Relaxed structures: amorphous Ca68Zr20Mg12

A learned potential made each cell by melting and quenching, and DFT then relaxed it at 0 K.

A cell of the glass, with its volume free (68 Ca, 12 Mg and 20 Zr atoms), relaxed in r2SCAN:
100
Lattice="15.4087 0 0 0 15.4087 0 0 0 15.4087" pbc="T T T"
Ca 2.84 1.196 0.03
Ca 8.102 7.566 0.159
Zr 12.843 10.654 0.253
Mg 8.945 0.076 0.389
Ca 5.857 4.602 0.489
Zr 13.885 13.387 0.833
Zr 0.466 10.837 1.059
Zr 10.804 12.834 1.088
Zr 11.424 8.201 1.159
Zr 8.854 10.561 1.471
Ca 15.094 1.794 1.684
Ca 10.407 4.955 1.862
Mg 4.589 13.742 1.906
Ca 6.009 1.291 2.044
Ca 14.173 5.58 2.083
Zr 1.324 13.303 2.238
Ca 1.972 7.806 2.28
Zr 8.095 13.364 2.299
Zr 3.403 11.031 2.408
Zr 14.063 9.018 2.663
Ca 2.975 4.077 2.833
Ca 5.604 7.965 2.792
Zr 6.252 11.242 2.886
Zr 11.461 10.537 3.174
Mg 9.046 8.197 3.353
Ca 11.875 14.843 3.395
Mg 2.91 0.585 3.53
Ca 9.128 1.562 3.464
Zr 14.136 12.124 3.542
Zr 11.893 7.549 3.973
Ca 7.42 4.979 4.125
Zr 1.103 10.595 4.15
Ca 12.582 3.175 4.502
Zr 8.747 11.307 4.474
Zr 2.758 13.062 4.672
Ca 15.28 15.228 4.662
Ca 6.054 13.848 4.994
Ca 15.121 6.66 5.322
Zr 13.618 9.763 5.375
Ca 4.459 10.253 5.5
Ca 5.251 2.408 5.554
Mg 11.696 12.425 5.562
Ca 1.066 3.093 5.842
Mg 9.262 14.286 5.764
Ca 3.824 6.251 5.992
Ca 7.433 8.266 6.15
Mg 10.573 9.376 6.191
Ca 10.414 5.872 6.399
Ca 15.255 12.525 6.944
Ca 2.824 15.38 7.012
Ca 12.473 0.017 7.085
Ca 9.34 2.291 7.116
Ca 1.467 9.293 7.568
Ca 7.889 11.593 7.894
Ca 13.302 3.753 8.114
Ca 6.875 5.025 8.249
Ca 6.275 0.007 8.263
Ca 13.139 7.834 8.273
Ca 3.883 12.286 8.373
Ca 11.912 11.374 8.52
Ca 1.12 5.636 8.741
Ca 3.759 3.045 9.121
Ca 5.174 8.44 9.124
Ca 0.078 0.778 9.179
Ca 9.739 14.592 9.288
Ca 9.498 8.434 9.518
Ca 10.232 4.807 10.153
Ca 0.751 12.464 10.671
Ca 7.639 1.976 10.927
Ca 12.917 13.85 10.894
Ca 0.579 8.849 11.098
Ca 13.797 5.818 11.303
Ca 6.761 13.147 11.261
Ca 3.37 15.19 11.271
Ca 12.123 1.91 11.357
Mg 9.949 11.917 11.404
Ca 3.205 6.435 11.608
Ca 3.847 10.617 11.758
Ca 0.85 3.078 11.887
Ca 12.618 9.968 11.878
Ca 7.021 5.936 12.054
Ca 7.52 9.642 12.347
Mg 9.788 15.055 12.732
Ca 4.603 3.16 12.83
Ca 10.767 6.905 13.28
Ca 15.135 15.251 13.456
Zr 14.853 11.782 13.78
Zr 12.045 12.897 13.832
Ca 9.075 3.177 14.114
Mg 1.854 9.525 14.091
Ca 6.168 15.244 14.129
Mg 10.248 10.189 14.18
Mg 8.683 12.723 14.312
Ca 13.15 4.05 14.395
Ca 2.571 12.891 14.465
Ca 4.559 7.899 14.618
Ca 14.405 7.909 14.563
Ca 1.708 5.154 14.82
Ca 5.82 11.391 15.118
Ca 11.962 0.699 15.24

A cell of the glass, with its volume free (68 Ca, 12 Mg and 20 Zr atoms), relaxed in r2SCAN:
100
Lattice="15.4474 0 0 0 15.4474 0 0 0 15.4474" pbc="T T T"
Ca 5.803 9.306 0.067
Ca 11.772 10.102 0.255
Ca 14.707 12.07 0.639
Ca 10.821 5.078 0.694
Ca 11.816 1.778 0.919
Mg 0.241 1.463 1.232
Zr 13.431 7.404 1.267
Zr 0.603 8.729 1.337
Zr 14.185 4.531 1.716
Ca 7.966 15.013 1.75
Zr 4.263 5.286 2.02
Ca 8.297 11.065 2.028
Ca 7.697 3.267 2.252
Mg 3.45 8.396 2.313
Mg 1.631 13.658 2.346
Zr 1.195 5.977 2.38
Ca 4.671 12.12 2.488
Ca 4.43 0.634 2.694
Ca 13.694 14.871 2.732
Ca 6.8 7.226 3.121
Zr 13.916 9.757 3.097
Zr 1.548 10.707 3.154
Ca 10.705 7.995 3.348
Zr 2.248 3.386 3.374
Ca 11.356 12.182 3.556
Zr 14.756 2.704 3.864
Ca 11.783 4.085 4.103
Zr 13.781 6.773 4.075
Zr 1.351 0.529 4.194
Ca 10.321 0.715 4.329
Zr 5.071 3.669 4.57
Zr 3.238 6.282 4.55
Zr 0.756 8.312 4.595
Mg 7.034 1.224 5.114
Ca 15.044 12.677 5.107
Zr 0.466 5.199 5.241
Ca 4.516 9.709 5.279
Ca 7.086 13.145 5.336
Ca 8.591 4.694 5.395
Ca 3.149 13.423 5.442
Zr 1.171 2.512 6.133
Zr 4.048 1.339 6.278
Zr 5.693 6.09 6.331
Ca 8.87 9.662 6.348
Ca 13.128 9.826 6.295
Ca 13.679 0.518 6.362
Mg 13.604 3.854 6.941
Zr 3.362 4.327 6.898
Mg 1.436 10.445 6.894
Ca 10.657 13.49 6.891
Ca 11.482 6.683 7.126
Zr 6.185 3.333 7.324
Mg 2.92 7.547 7.271
Ca 15.247 7.004 7.774
Ca 10.206 2.299 8.153
Ca 6.789 0.048 8.37
Ca 1.614 15.28 8.36
Ca 4.064 12.283 8.629
Ca 5.888 8.969 8.684
Ca 8.165 5.757 8.93
Ca 14.256 12.559 8.884
Mg 11.128 10.975 8.951
Ca 0.838 3.739 9.091
Mg 3.942 2.255 9.314
Ca 7.894 12.032 9.634
Ca 4.369 5.704 9.693
Ca 13.844 1.16 10.005
Ca 13.558 8.903 10.144
Ca 12.571 4.905 10.196
Ca 2.087 9.276 10.163
Ca 10.959 14.209 10.37
Ca 9.834 8.573 10.78
Ca 6.847 2.836 11.153
Ca 4.479 14.884 11.424
Ca 0.743 6.032 11.695
Ca 1.148 12.805 11.829
Ca 1.622 1.751 12.076
Ca 6.442 7.574 12.125
Ca 4.861 10.995 12.096
Ca 12.45 11.625 12.343
Ca 10.984 1.84 12.351
Ca 9.425 5.081 12.538
Mg 3.963 4.229 12.554
Ca 8.088 14.964 12.608
Ca 12.455 7.11 13.385
Ca 8.627 11.203 13.355
Ca 15.273 9.387 13.503
Ca 13.951 3.537 13.705
Ca 14.053 15.099 13.683
Ca 3.157 7.224 14.336
Ca 5.343 1.724 14.625
Mg 8.674 2.278 14.661
Ca 5.803 13.289 14.813
Ca 6.449 5.206 14.858
Mg 0.004 6.247 14.911
Ca 2.322 14.857 14.895
Ca 9.055 7.919 15.061
Ca 2.595 11.088 15.2
Ca 10.831 13.788 15.215
Ca 2.146 3.663 15.322

A cell of the glass, with its volume free (68 Ca, 12 Mg and 20 Zr atoms), relaxed in r2SCAN:
100
Lattice="15.498 0 0 0 15.498 0 0 0 15.498" pbc="T T T"
Zr 7.719 10.249 0.005
Ca 9.487 15.49 0.125
Ca 12.452 13.207 0.432
Mg 9.53 7.459 0.62
Zr 10.817 10.302 0.572
Ca 7.639 4.708 0.722
Ca 14.73 4.308 1.453
Zr 9.238 12.569 1.536
Ca 3.767 14.153 1.505
Ca 3.538 4.541 1.687
Ca 0.2 14.134 1.671
Ca 5.731 7.956 1.846
Ca 1.113 7.57 1.884
Ca 14.201 10.349 2.405
Zr 6.062 11.458 2.422
Zr 6.905 14.523 2.417
Ca 11.332 5.084 2.664
Zr 8.545 9.752 2.793
Ca 12.799 1.114 2.93
Ca 8.846 2.098 3.099
Ca 2.577 11.146 3.123
Zr 11.485 8.441 3.196
Zr 11.125 11.337 3.426
Ca 1.079 1.922 3.479
Mg 10.44 14.434 3.623
Zr 8.922 6.909 3.915
Ca 4.984 1.49 3.953
Mg 14.019 6.942 4.033
Ca 6.231 5.018 4.406
Zr 8.25 12.144 4.567
Zr 5.452 13.626 4.633
Ca 3.52 8.18 4.9
Zr 6.741 8.431 5.181
Zr 7.949 15.18 5.188
Ca 1.292 5.289 5.33
Mg 0.277 9.107 5.305
Ca 14.166 13.018 5.254
Ca 2.221 14.528 5.29
Zr 9.675 9.392 5.463
Zr 5.517 11.051 5.508
Ca 13.246 4.024 5.589
Mg 9.518 4.239 5.574
Mg 12.819 9.771 5.629
Zr 11.184 6.772 5.854
Ca 10.92 1.128 6.544
Ca 10.687 12.792 6.798
Zr 8.433 6.975 6.944
Ca 2.284 11.358 7.006
Ca 14.86 1.025 7.105
Zr 7.254 13.225 7.087
Ca 7.078 2.545 7.195
Mg 13.916 7.322 7.233
Ca 2.93 2.46 7.342
Mg 5.058 15.304 7.317
Ca 4.981 5.897 7.586
Mg 7.902 10.363 7.606
Ca 5.043 9.361 8.316
Ca 1.608 7.703 8.431
Ca 11.033 9.189 8.446
Ca 10.488 4.85 8.765
Ca 14.555 10.458 8.79
Ca 14.788 4.56 8.992
Ca 1.904 14.376 9.259
Ca 8.593 15.496 9.339
Ca 13.296 13.948 9.44
Ca 5.422 12.816 9.657
Ca 8.011 8.058 10.231
Ca 6.92 4.576 10.269
Ca 12.082 2.005 10.434
Ca 9.357 11.971 10.395
Ca 2.754 4.572 10.498
Ca 12.65 7.277 10.733
Ca 4.935 1.195 10.762
Ca 2.352 10.884 11.15
Ca 0.493 1.694 11.28
Ca 4.475 7.532 11.299
Ca 0.426 7.854 12.124
Mg 7.413 14.289 12.427
Ca 8.542 2.044 12.518
Ca 11.265 14.618 12.547
Ca 6.258 10.75 12.566
Ca 12.939 10.958 12.556
Ca 13.601 4.452 12.776
Ca 9.72 5.551 12.772
Ca 15.462 13.812 12.803
Ca 9.931 9.061 13.051
Ca 3.844 13.835 13.195
Ca 5.107 4.408 13.497
Mg 6.957 7.405 13.865
Ca 1.401 4.929 14.017
Zr 9.281 12.184 14.044
Ca 3.503 7.966 14.575
Ca 13.937 1.178 14.652
Ca 2.158 1.478 14.927
Ca 0.937 10.841 14.881
Ca 11.042 3.219 15.209
Ca 13.089 7.514 15.178
Ca 5.997 1.226 15.315
Zr 6.846 13.238 15.349
Mg 4.387 11.079 15.351

A cell of the glass, with its volume free (68 Ca, 12 Mg and 20 Zr atoms), relaxed in r2SCAN:
100
Lattice="15.4842 0 0 0 15.4842 0 0 0 15.4842" pbc="T T T"
Zr 2.255 13.105 0.104
Ca 8.784 2.628 0.158
Ca 10.91 12.163 0.356
Zr 3.584 0.388 0.465
Ca 4.402 9.956 0.568
Ca 14.246 2.88 0.729
Ca 2.782 5.495 1.238
Ca 8.512 9.125 1.25
Zr 6.467 0.056 1.477
Mg 5.169 2.808 1.45
Mg 7.586 12.494 1.567
Ca 6.764 5.798 1.66
Ca 12.395 8.821 1.721
Ca 14.203 13.242 1.68
Zr 4.503 13.101 2.021
Mg 1.799 2.233 2.14
Ca 9.895 15.051 2.291
Zr 1.571 14.667 2.516
Ca 10.271 5.666 2.717
Zr 1.953 11.768 2.837
Ca 0.743 8.34 2.902
Ca 11.702 2.485 3.474
Zr 4.65 0.351 3.57
Ca 4.384 7.686 3.75
Mg 14.728 0.929 3.758
Ca 7.707 2.351 4.002
Ca 15.362 4.162 3.963
Ca 10.093 11.399 4.014
Ca 5.843 10.904 4.207
Ca 3.727 3.693 4.339
Ca 13.837 10.794 4.6
Ca 8.532 8.092 4.832
Ca 13.205 6.802 4.876
Zr 0.54 13.543 4.892
Zr 3.523 13.661 4.883
Ca 7.42 14.133 4.865
Ca 12.297 14.378 5.054
Zr 2.007 0.84 5.308
Ca 6.686 5.282 5.741
Ca 2.241 10.497 5.981
Ca 1.666 6.518 6.11
Mg 10.127 1.298 6.394
Mg 13.139 2.731 6.47
Ca 10.393 4.868 6.487
Zr 15.01 0.378 6.972
Ca 4.991 0.624 7.071
Zr 0.786 3.14 7.068
Ca 5.167 8.32 7.257
Ca 8.008 10.827 7.276
Ca 11.23 8.738 7.369
Mg 11.174 12.027 7.389
Mg 14.311 12.57 7.438
Zr 1.611 13.759 7.378
Ca 14.783 9.055 7.73
Ca 3.924 4.11 7.874
Ca 4.855 12.428 8.063
Ca 14.084 5.464 8.378
Ca 7.684 2.828 8.532
Ca 8.581 14.355 8.558
Zr 1.959 1.079 8.841
Ca 12.148 14.931 8.795
Ca 8.237 6.994 8.896
Zr 14.75 2.061 9.461
Ca 11.321 2.934 9.529
Ca 2.397 7.774 9.505
Ca 1.34 11.24 9.795
Zr 0.013 14.502 9.773
Ca 13.027 11.17 10.238
Mg 3.009 14.128 10.286
Ca 9.378 10.309 10.51
Ca 1.508 4.305 10.623
Ca 5.335 5.823 10.651
Ca 5.64 9.718 10.715
Ca 11.455 6.83 10.778
Ca 4.765 1.894 11.044
Ca 6.234 13.847 11.494
Mg 13.108 0.444 11.658
Ca 14.919 8.059 11.722
Zr 0.626 1.034 11.856
Ca 9.145 0.952 11.945
Ca 8.659 4.425 11.905
Ca 10.772 13.297 12.221
Ca 13.685 3.735 12.457
Ca 3.217 11.535 12.766
Ca 14.922 13.266 13.02
Zr 3.207 15.114 13.123
Ca 3.016 7.397 13.337
Ca 7.729 7.623 13.256
Ca 11.631 9.434 13.522
Ca 7.685 11.317 13.82
Ca 5.572 4.311 13.999
Zr 6.037 0.801 14.13
Ca 2.156 3.039 14.104
Ca 11.038 5.733 14.604
Mg 8.506 14.523 14.707
Ca 12.046 0.356 14.796
Zr 5.203 13.624 14.821
Mg 0.533 0.224 15.072
Ca 0.194 10.169 15.123
Ca 14.826 6.417 15.24

A cell of the glass, with its volume free (68 Ca, 12 Mg and 20 Zr atoms), relaxed in r2SCAN:
100
Lattice="15.452 0 0 0 15.452 0 0 0 15.452" pbc="T T T"
Ca 9.324 11.256 0.071
Ca 11.72 1.871 0.535
Ca 0.389 3.486 0.575
Ca 3.276 0.741 0.681
Ca 14.589 7.43 0.68
Ca 3.032 8.171 0.705
Ca 1.815 12.203 0.757
Ca 7.344 1.615 1.026
Ca 8.777 5.038 1.285
Ca 6.051 13.391 1.277
Ca 14.909 15.231 1.283
Ca 13.492 10.986 1.436
Ca 4.455 4.536 1.54
Ca 10.933 8.217 1.735
Ca 6.834 7.973 2.304
Ca 11.119 14.006 2.731
Ca 12.764 4.664 2.911
Mg 4.525 10.678 2.967
Ca 1.258 5.749 3.436
Ca 1.201 9.759 3.539
Ca 8.215 10.965 3.63
Ca 2.817 14.026 3.682
Ca 9.642 2.461 3.852
Ca 5.244 1.762 3.969
Ca 1.411 1.986 4.074
Ca 14.758 12.988 4.285
Ca 4.219 7.441 4.6
Ca 13.808 7.937 4.639
Ca 7.967 14.789 4.583
Ca 13.152 1.098 4.675
Ca 11.668 10.901 4.872
Ca 10.299 7.053 4.978
Mg 5.481 12.897 5.048
Ca 7.094 5.06 5.183
Zr 7.617 8.378 6.04
Zr 5.487 10.092 6.064
Ca 14.662 4.365 6.269
Ca 2.558 11.502 6.415
Mg 10.396 0.724 6.67
Zr 7.813 11.775 6.698
Mg 7.307 2.078 6.753
Ca 3.534 4.005 6.805
Zr 10.131 13.212 6.778
Ca 10.744 4.175 6.925
Mg 12.984 13.98 7.029
Ca 4.408 15.441 6.96
Ca 1.514 7.622 7.07
Ca 0.794 14.933 7.088
Zr 10.02 9.654 7.382
Ca 14.566 10.698 7.465
Mg 5.527 7.115 7.721
Zr 7.728 14.607 8.11
Zr 5.33 12.318 8.207
Ca 12.649 7.625 8.332
Zr 8.993 7.153 8.523
Ca 13.294 1.67 8.658
Zr 7.266 9.655 8.788
Mg 3.979 9.27 8.91
Zr 11.681 11.688 8.874
Ca 6.981 4.707 9.401
Zr 10.782 14.354 9.425
Ca 9.306 2.01 9.496
Ca 15.397 5.187 9.646
Ca 1.66 2.045 9.687
Zr 8.629 12.138 9.695
Ca 5.507 1.527 9.94
Mg 3.005 14.471 9.933
Ca 3.5 5.877 10.246
Zr 10.389 9.394 10.238
Ca 1.909 11.49 10.233
Mg 0.823 8.407 10.341
Ca 14.327 13.78 10.253
Ca 11.67 4.533 10.498
Zr 5.968 13.675 10.542
Zr 6.353 7.814 10.757
Mg 13.602 10.45 10.928
Zr 5.582 10.746 11.153
Zr 8.625 14.747 11.255
Ca 9.31 6.584 11.942
Zr 10.567 12.249 11.855
Ca 13.66 7.212 12.036
Zr 8.258 9.858 12.091
Ca 11.808 0.797 12.154
Mg 3.464 8.772 12.247
Ca 14.61 3.135 12.622
Zr 7.501 12.528 12.745
Ca 1.092 15.289 13.015
Ca 3.441 3.035 13.074
Ca 8.626 3.016 13.128
Ca 3.764 12.753 13.143
Ca 5.94 0.186 13.368
Ca 1.498 6.167 13.368
Ca 0.408 10.078 13.521
Ca 5.809 6.139 13.724
Ca 11.635 9.45 13.653
Ca 13.275 13.171 13.95
Ca 11.816 5.278 14.52
Ca 5.842 9.975 14.584
Ca 9.515 14.663 14.594
Mg 8.583 7.898 14.786

A cell of the glass, with its volume free (68 Ca, 12 Mg and 20 Zr atoms), relaxed in r2SCAN:
100
Lattice="15.4126 0 0 0 15.4126 0 0 0 15.4126" pbc="T T T"
Ca 1.35 5.696 0.142
Mg 14.59 2.334 0.31
Ca 5.736 10.411 0.275
Ca 11.149 8.676 0.491
Ca 2.26 9.143 0.585
Mg 15.202 12.054 0.665
Ca 5.738 14.025 0.678
Ca 2.603 15.191 0.8
Ca 8.203 3.471 1.316
Ca 13.583 5.461 1.585
Ca 4.824 5.539 1.756
Ca 2.136 2.952 1.97
Ca 7.826 7.691 2.143
Ca 12.088 12.278 2.103
Ca 11.605 2.165 2.347
Ca 14.544 9.173 2.444
Ca 14.74 15.009 2.373
Ca 8.937 14.807 2.686
Ca 8.468 11.08 2.778
Ca 2.269 12.099 2.776
Ca 5.626 1.617 3.284
Ca 10.457 5.571 3.563
Ca 4.72 9.007 3.714
Ca 1.642 6.568 3.867
Ca 14.744 2.928 4.143
Ca 5.594 12.868 4.053
Ca 2.527 0.154 4.532
Ca 11.271 9.366 4.669
Ca 6.799 5.388 4.865
Ca 14.442 12.214 5.05
Ca 11.915 15.132 5.112
Ca 8.812 2.237 5.312
Ca 13.605 6.478 5.374
Ca 3.187 3.759 5.606
Ca 1.812 9.924 5.819
Ca 7.681 9.099 6.001
Ca 9.273 12.546 6.098
Mg 2.95 13.068 6.463
Mg 5.17 11.086 6.769
Ca 15.16 0.132 6.865
Ca 6.101 14.945 6.893
Ca 11.982 3.157 6.987
Ca 4.344 7.087 7.13
Ca 9.858 6.433 7.258
Ca 0.01 3.786 7.645
Ca 13.706 9.54 7.828
Ca 6.109 3.296 7.942
Ca 0.891 7.194 7.952
Ca 2.936 1.098 8.301
Ca 9.622 0.144 8.398
Ca 12.428 13.251 8.449
Ca 0.617 12.424 8.666
Mg 12.901 6.184 8.753
Mg 3.442 9.967 8.849
Ca 10.467 9.675 9.321
Ca 7.268 11.93 9.286
Zr 2.93 4.582 9.477
Mg 13.41 1.109 9.572
Ca 9.412 3.778 9.686
Ca 6.655 8.053 9.711
Ca 3.803 13.329 9.854
Zr 0.848 2.766 10.574
Zr 2.985 7.184 10.646
Zr 0.9 9.635 10.588
Mg 12.953 3.933 10.746
Ca 6.731 0.728 10.818
Zr 0.282 5.732 10.79
Zr 13.696 11.157 10.965
Zr 0.656 15.388 10.999
Zr 13.905 8.113 11.078
Ca 5.849 4.801 11.311
Zr 3.553 1.994 11.425
Ca 10.786 6.582 11.549
Ca 10.246 12.865 11.534
Ca 10.801 1.199 11.71
Zr 13.395 14.251 11.898
Zr 0.85 12.51 12.015
Ca 3.76 10.246 12.16
Zr 2.534 4.657 12.446
Zr 14.031 1.54 12.657
Ca 8.141 9.597 12.691
Mg 11.712 9.675 12.755
Ca 6.147 12.982 12.793
Mg 8.338 3.275 12.897
Zr 1.207 7.669 12.914
Zr 2.996 14.675 12.887
Mg 14.796 4.434 13.368
Zr 15.07 10.027 13.433
Zr 1.492 1.878 13.523
Ca 4.716 7.177 13.85
Zr 13.164 12.235 13.751
Mg 13.683 7.16 14.006
Zr 0.155 14.537 14.08
Ca 11.52 3.884 14.28
Ca 8.306 6.249 14.31
Ca 8.46 0.399 14.423
Ca 4.986 2.498 14.465
Zr 2.488 12.266 14.552
Ca 9.443 12.178 14.934
Ca 12.15 15.173 15.003
